Relaxed structures from a DFT study of these cases:
- B2H6 adsorbed on bare Ge(100), with buckled dimers (p(2×2))
- the reaction B2H6 → B2H5* + H* on bare Ge(100), with buckled dimers (p(2×2))

They can include metastable forms and reference structures, such as a clean host or a free molecule. Learned potentials proposed many of the starting structures, and made any amorphous part.

A slab (B2Ge56H22), relaxed in r2SCAN+rVV10 with the first 32 atoms held:
80
Lattice="11.3135 0 0 0 11.3135 0 0 0 27.5" pbc="T T F"
H 3.683 0.842 6.007
H 9.322 0.855 6
H 4.815 1.974 6.007
H 10.459 1.992 6
H 0.855 3.665 6
H 6.498 3.683 6.007
H 1.992 4.802 6
H 7.63 4.815 6.007
H 3.665 6.511 6
H 9.34 6.498 6.007
H 4.802 7.648 6
H 10.472 7.63 6.007
H 0.842 9.34 6.007
H 6.511 9.322 6
H 1.974 10.472 6.007
H 7.648 10.459 6
Ge 2.828 0 6.938
Ge 8.485 0 6.938
Ge 0 2.828 6.938
Ge 5.657 2.828 6.938
Ge 2.828 5.657 6.938
Ge 8.485 5.657 6.938
Ge 0 8.485 6.938
Ge 5.657 8.485 6.938
Ge 1.414 1.414 8.352
Ge 7.071 1.414 8.352
Ge 4.243 4.243 8.352
Ge 9.899 4.243 8.352
Ge 1.414 7.071 8.352
Ge 7.071 7.071 8.352
Ge 4.243 9.899 8.352
Ge 9.899 9.899 8.352
Ge 11.306 0.007 9.76
Ge 8.531 2.783 9.758
Ge 2.783 2.874 9.759
Ge 0.007 5.647 9.758
Ge 5.647 5.666 9.76
Ge 2.874 8.439 9.758
Ge 8.44 8.531 9.76
Ge 5.667 11.306 9.758
Ge 4.22 1.435 11.075
Ge 7.091 4.218 11.077
Ge 9.876 7.092 11.076
Ge 1.437 9.872 11.077
Ge 9.922 1.394 11.262
Ge 1.391 4.266 11.263
Ge 4.264 7.05 11.263
Ge 7.048 9.923 11.263
Ge 2.827 0.002 12.457
Ge 5.653 2.829 12.465
Ge 8.478 5.659 12.462
Ge 11.307 8.484 12.461
Ge 8.487 0.002 12.719
Ge -0.001 2.831 12.722
Ge 2.821 5.664 12.72
Ge 5.652 8.492 12.721
Ge 1.577 1.439 14.035
Ge 9.876 9.742 14.037
Ge 7.102 1.568 14.056
Ge 4.207 4.096 14.054
Ge 9.746 4.225 14.051
Ge 7.224 7.113 14.056
Ge 1.447 7.237 14.062
Ge 4.079 9.87 14.055
Ge 4.962 0.694 14.83
Ge 6.343 4.976 14.838
Ge 10.62 6.363 14.839
Ge 0.675 10.644 14.903
Ge 3.27 2.381 15.65
Ge 8.037 3.288 15.651
Ge 8.931 8.059 15.662
Ge 2.398 8.923 15.692
H 11.225 2.683 16.294
H 11.262 11.147 16.811
H 10.112 1.388 17.441
B 11.07 2.312 17.411
B 11.11 0.606 17.739
H 0.757 1.48 17.713
H 10.912 3.06 18.319
H 10.981 0.149 18.824

A slab (B2Ge56H22), relaxed in r2SCAN+rVV10 with the first 32 atoms held:
80
Lattice="11.3135 0 0 0 11.3135 0 0 0 27.5" pbc="T T F"
H 3.683 0.842 6.007
H 9.322 0.855 6
H 4.815 1.974 6.007
H 10.459 1.992 6
H 0.855 3.665 6
H 6.498 3.683 6.007
H 1.992 4.802 6
H 7.63 4.815 6.007
H 3.665 6.511 6
H 9.34 6.498 6.007
H 4.802 7.648 6
H 10.472 7.63 6.007
H 0.842 9.34 6.007
H 6.511 9.322 6
H 1.974 10.472 6.007
H 7.648 10.459 6
Ge 2.828 0 6.938
Ge 8.485 0 6.938
Ge 0 2.828 6.938
Ge 5.657 2.828 6.938
Ge 2.828 5.657 6.938
Ge 8.485 5.657 6.938
Ge 0 8.485 6.938
Ge 5.657 8.485 6.938
Ge 1.414 1.414 8.352
Ge 7.071 1.414 8.352
Ge 4.243 4.243 8.352
Ge 9.899 4.243 8.352
Ge 1.414 7.071 8.352
Ge 7.071 7.071 8.352
Ge 4.243 9.899 8.352
Ge 9.899 9.899 8.352
Ge 11.305 0.007 9.761
Ge 8.53 2.782 9.756
Ge 2.784 2.874 9.76
Ge 0.011 5.65 9.757
Ge 5.648 5.666 9.76
Ge 2.873 8.44 9.759
Ge 8.44 8.53 9.761
Ge 5.664 11.303 9.758
Ge 4.222 1.435 11.078
Ge 7.098 4.222 11.075
Ge 9.885 7.097 11.077
Ge 1.439 9.877 11.082
Ge 9.918 1.391 11.26
Ge 1.392 4.268 11.261
Ge 4.262 7.051 11.263
Ge 7.043 9.919 11.263
Ge 2.829 0.002 12.468
Ge 5.659 2.827 12.457
Ge 8.489 5.665 12.453
Ge 0.001 8.49 12.474
Ge 8.474 0.003 12.716
Ge 11.304 2.838 12.713
Ge 2.825 5.663 12.723
Ge 5.65 8.485 12.726
Ge 1.551 1.448 14.044
Ge 4.214 4.076 14.029
Ge 7.228 7.085 14.028
Ge 7.102 1.575 14.057
Ge 9.736 4.214 14.052
Ge 1.442 7.226 14.073
Ge 9.847 9.747 14.059
Ge 4.083 9.87 14.069
Ge 4.96 0.7 14.834
Ge 10.609 6.352 14.836
Ge 0.667 10.631 14.833
Ge 6.337 4.972 14.901
Ge 3.26 2.386 15.643
Ge 8.059 3.254 15.689
Ge 8.906 8.032 15.658
Ge 2.357 8.954 15.676
H 4.509 7.016 16.503
H 3.905 5.102 16.926
H 5.915 5.534 16.929
B 4.812 6.027 17.084
B 3.765 5.241 18.237
H 2.692 5.712 18.436
H 4.668 6.206 18.373
H 4.158 4.266 18.785

A slab (B2Ge56H22), relaxed in r2SCAN+rVV10 with the first 32 atoms held:
80
Lattice="11.3135 0 0 0 11.3135 0 0 0 27.5" pbc="T T F"
H 3.683 0.842 6.007
H 9.322 0.855 6
H 4.815 1.974 6.007
H 10.459 1.992 6
H 0.855 3.665 6
H 6.498 3.683 6.007
H 1.992 4.802 6
H 7.63 4.815 6.007
H 3.665 6.511 6
H 9.34 6.498 6.007
H 4.802 7.648 6
H 10.472 7.63 6.007
H 0.842 9.34 6.007
H 6.511 9.322 6
H 1.974 10.472 6.007
H 7.648 10.459 6
Ge 2.828 0 6.938
Ge 8.485 0 6.938
Ge 0 2.828 6.938
Ge 5.657 2.828 6.938
Ge 2.828 5.657 6.938
Ge 8.485 5.657 6.938
Ge 0 8.485 6.938
Ge 5.657 8.485 6.938
Ge 1.414 1.414 8.352
Ge 7.071 1.414 8.352
Ge 4.243 4.243 8.352
Ge 9.899 4.243 8.352
Ge 1.414 7.071 8.352
Ge 7.071 7.071 8.352
Ge 4.243 9.899 8.352
Ge 9.899 9.899 8.352
Ge 11.305 0.009 9.76
Ge 8.53 2.783 9.757
Ge 2.783 2.874 9.76
Ge 0.01 5.65 9.758
Ge 5.649 5.664 9.76
Ge 2.873 8.44 9.758
Ge 8.441 8.53 9.761
Ge 5.665 11.304 9.758
Ge 4.224 1.437 11.077
Ge 7.098 4.22 11.077
Ge 9.883 7.096 11.079
Ge 1.438 9.877 11.078
Ge 9.918 1.392 11.262
Ge 1.388 4.265 11.263
Ge 4.261 7.048 11.261
Ge 7.047 9.923 11.263
Ge 2.828 0.004 12.462
Ge 5.654 2.832 12.46
Ge 8.488 5.665 12.457
Ge 0.001 8.492 12.471
Ge 8.478 0.007 12.723
Ge 11.3 2.837 12.721
Ge 2.821 5.66 12.72
Ge 5.652 8.486 12.716
Ge 1.548 1.437 14.048
Ge 4.209 4.08 14.03
Ge 7.226 7.092 14.025
Ge 7.102 1.583 14.061
Ge 9.73 4.216 14.064
Ge 1.439 7.224 14.064
Ge 9.853 9.745 14.063
Ge 4.086 9.868 14.055
Ge 4.964 0.695 14.825
Ge 10.608 6.354 14.84
Ge 0.679 10.614 14.848
Ge 6.314 4.989 14.903
Ge 3.264 2.379 15.632
Ge 8.04 3.27 15.701
Ge 8.903 8.033 15.66
Ge 2.382 8.931 15.669
H 2.94 5.633 16.612
H 5.793 5.902 16.742
H 4.451 4.492 17.428
B 3.472 5.365 17.64
B 5.205 5.512 17.734
H 4.271 6.38 17.984
H 2.871 5.023 18.605
H 5.836 5.266 18.706

A slab (B2Ge56H22), relaxed in r2SCAN+rVV10 with the first 32 atoms held:
80
Lattice="11.3135 0 0 0 11.3135 0 0 0 27.5" pbc="T T F"
H 3.683 0.842 6.007
H 9.322 0.855 6
H 4.815 1.974 6.007
H 10.459 1.992 6
H 0.855 3.665 6
H 6.498 3.683 6.007
H 1.992 4.802 6
H 7.63 4.815 6.007
H 3.665 6.511 6
H 9.34 6.498 6.007
H 4.802 7.648 6
H 10.472 7.63 6.007
H 0.842 9.34 6.007
H 6.511 9.322 6
H 1.974 10.472 6.007
H 7.648 10.459 6
Ge 2.828 0 6.938
Ge 8.485 0 6.938
Ge 0 2.828 6.938
Ge 5.657 2.828 6.938
Ge 2.828 5.657 6.938
Ge 8.485 5.657 6.938
Ge 0 8.485 6.938
Ge 5.657 8.485 6.938
Ge 1.414 1.414 8.352
Ge 7.071 1.414 8.352
Ge 4.243 4.243 8.352
Ge 9.899 4.243 8.352
Ge 1.414 7.071 8.352
Ge 7.071 7.071 8.352
Ge 4.243 9.899 8.352
Ge 9.899 9.899 8.352
Ge 11.305 0.011 9.757
Ge 8.53 2.784 9.759
Ge 2.782 2.873 9.758
Ge 0.007 5.65 9.76
Ge 5.65 5.664 9.759
Ge 2.874 8.44 9.758
Ge 8.44 8.529 9.759
Ge 5.665 11.305 9.759
Ge 4.22 1.439 11.077
Ge 7.098 4.223 11.081
Ge 9.877 7.096 11.081
Ge 1.437 9.881 11.073
Ge 9.92 1.391 11.261
Ge 1.39 4.263 11.26
Ge 4.266 7.047 11.259
Ge 7.048 9.919 11.261
Ge 5.659 2.828 12.463
Ge 8.494 5.65 12.47
Ge 0.009 8.49 12.455
Ge 2.834 11.31 12.463
Ge 11.312 2.827 12.72
Ge 2.827 5.655 12.714
Ge 5.662 8.475 12.719
Ge 8.491 11.305 12.717
Ge 1.437 7.23 14.025
Ge 1.561 1.433 14.05
Ge 7.105 1.561 14.05
Ge 4.213 4.093 14.052
Ge 9.739 4.205 14.056
Ge 7.232 7.098 14.06
Ge 9.865 9.732 14.056
Ge 4.087 9.852 14.056
Ge 4.972 0.674 14.834
Ge 6.354 4.958 14.833
Ge 0.691 10.604 14.832
Ge 10.646 6.325 14.909
Ge 3.281 2.37 15.637
Ge 8.036 3.263 15.666
Ge 8.916 8.049 15.692
Ge 2.377 8.908 15.657
H 0.072 5.995 16.79
H 1.037 4.181 16.892
B 0.205 4.996 17.479
H 2.732 5.216 17.452
H 10.56 4.411 17.855
B 1.846 4.555 17.883
H 0.954 5.369 18.469
H 2.013 3.635 18.613

A slab (B2Ge56H22), relaxed in r2SCAN+rVV10 with the first 32 atoms held:
80
Lattice="11.3135 0 0 0 11.3135 0 0 0 27.5" pbc="T T F"
H 3.683 0.842 6.007
H 9.322 0.855 6
H 4.815 1.974 6.007
H 10.459 1.992 6
H 0.855 3.665 6
H 6.498 3.683 6.007
H 1.992 4.802 6
H 7.63 4.815 6.007
H 3.665 6.511 6
H 9.34 6.498 6.007
H 4.802 7.648 6
H 10.472 7.63 6.007
H 0.842 9.34 6.007
H 6.511 9.322 6
H 1.974 10.472 6.007
H 7.648 10.459 6
Ge 2.828 0 6.938
Ge 8.485 0 6.938
Ge 0 2.828 6.938
Ge 5.657 2.828 6.938
Ge 2.828 5.657 6.938
Ge 8.485 5.657 6.938
Ge 0 8.485 6.938
Ge 5.657 8.485 6.938
Ge 1.414 1.414 8.352
Ge 7.071 1.414 8.352
Ge 4.243 4.243 8.352
Ge 9.899 4.243 8.352
Ge 1.414 7.071 8.352
Ge 7.071 7.071 8.352
Ge 4.243 9.899 8.352
Ge 9.899 9.899 8.352
Ge 11.305 0.008 9.76
Ge 8.529 2.783 9.758
Ge 2.784 2.875 9.759
Ge 0.011 5.651 9.758
Ge 5.648 5.665 9.76
Ge 2.873 8.439 9.758
Ge 8.44 8.53 9.76
Ge 5.665 11.304 9.759
Ge 4.224 1.44 11.079
Ge 7.098 4.223 11.078
Ge 9.884 7.096 11.077
Ge 1.439 9.877 11.08
Ge 9.918 1.391 11.26
Ge 1.391 4.266 11.261
Ge 4.262 7.048 11.261
Ge 7.045 9.919 11.262
Ge 2.831 0.004 12.463
Ge 5.659 2.831 12.464
Ge 8.488 5.668 12.456
Ge 0.001 8.49 12.472
Ge 8.476 0.002 12.718
Ge 11.301 2.839 12.714
Ge 2.822 5.662 12.723
Ge 5.651 8.482 12.72
Ge 1.543 1.437 14.042
Ge 4.207 4.078 14.036
Ge 7.225 7.086 14.03
Ge 7.106 1.575 14.059
Ge 9.73 4.211 14.054
Ge 1.437 7.222 14.068
Ge 9.846 9.741 14.061
Ge 4.084 9.865 14.059
Ge 4.967 0.689 14.824
Ge 10.604 6.349 14.835
Ge 0.67 10.616 14.837
Ge 6.324 4.98 14.915
Ge 3.262 2.365 15.63
Ge 8.054 3.256 15.693
Ge 8.902 8.029 15.66
Ge 2.369 8.941 15.668
H 6.002 5.656 16.854
H 4.227 4.614 17.099
H 4.201 6.655 17.096
B 4.883 5.715 17.338
B 4.424 4.407 18.394
H 5.198 3.522 18.554
H 5.046 5.569 18.622
H 3.369 4.453 18.934

A slab (B2Ge56H22), relaxed in r2SCAN+rVV10 with the first 32 atoms held:
80
Lattice="11.3135 0 0 0 11.3135 0 0 0 27.5" pbc="T T F"
H 3.683 0.842 6.007
H 9.322 0.855 6
H 4.815 1.974 6.007
H 10.459 1.992 6
H 0.855 3.665 6
H 6.498 3.683 6.007
H 1.992 4.802 6
H 7.63 4.815 6.007
H 3.665 6.511 6
H 9.34 6.498 6.007
H 4.802 7.648 6
H 10.472 7.63 6.007
H 0.842 9.34 6.007
H 6.511 9.322 6
H 1.974 10.472 6.007
H 7.648 10.459 6
Ge 2.828 0 6.938
Ge 8.485 0 6.938
Ge 0 2.828 6.938
Ge 5.657 2.828 6.938
Ge 2.828 5.657 6.938
Ge 8.485 5.657 6.938
Ge 0 8.485 6.938
Ge 5.657 8.485 6.938
Ge 1.414 1.414 8.352
Ge 7.071 1.414 8.352
Ge 4.243 4.243 8.352
Ge 9.899 4.243 8.352
Ge 1.414 7.071 8.352
Ge 7.071 7.071 8.352
Ge 4.243 9.899 8.352
Ge 9.899 9.899 8.352
Ge 11.305 0.008 9.761
Ge 8.531 2.785 9.757
Ge 2.784 2.873 9.76
Ge 0.01 5.649 9.757
Ge 5.649 5.666 9.76
Ge 2.874 8.441 9.758
Ge 8.439 8.53 9.761
Ge 5.662 11.303 9.758
Ge 4.215 1.428 11.079
Ge 7.089 4.214 11.077
Ge 9.876 7.089 11.077
Ge 1.436 9.873 11.081
Ge 9.922 1.396 11.261
Ge 1.395 4.27 11.262
Ge 4.264 7.052 11.262
Ge 7.045 9.923 11.262
Ge 5.643 2.825 12.456
Ge 8.485 5.654 12.459
Ge 11.309 8.482 12.465
Ge 2.821 11.31 12.475
Ge 8.473 0.013 12.713
Ge 11.311 2.84 12.717
Ge 2.829 5.665 12.722
Ge 5.651 8.491 12.724
Ge 4.228 4.091 14.028
Ge 7.241 7.104 14.027
Ge 9.873 9.77 14.039
Ge 1.571 1.472 14.06
Ge 7.1 1.583 14.056
Ge 9.738 4.212 14.058
Ge 1.448 7.233 14.065
Ge 4.088 9.874 14.074
Ge 4.962 0.709 14.837
Ge 10.621 6.352 14.827
Ge 0.691 10.651 14.834
Ge 6.337 4.989 14.914
Ge 8.943 8.056 15.632
Ge 3.284 2.414 15.659
Ge 8.06 3.259 15.696
Ge 2.362 8.955 15.675
H 4.52 7.05 16.609
H 5.734 5.373 16.866
H 6.523 7.276 16.976
B 5.46 6.536 17.121
B 6.48 7.315 18.3
H 5.364 6.597 18.422
H 6.23 8.431 18.619
H 7.387 6.697 18.751
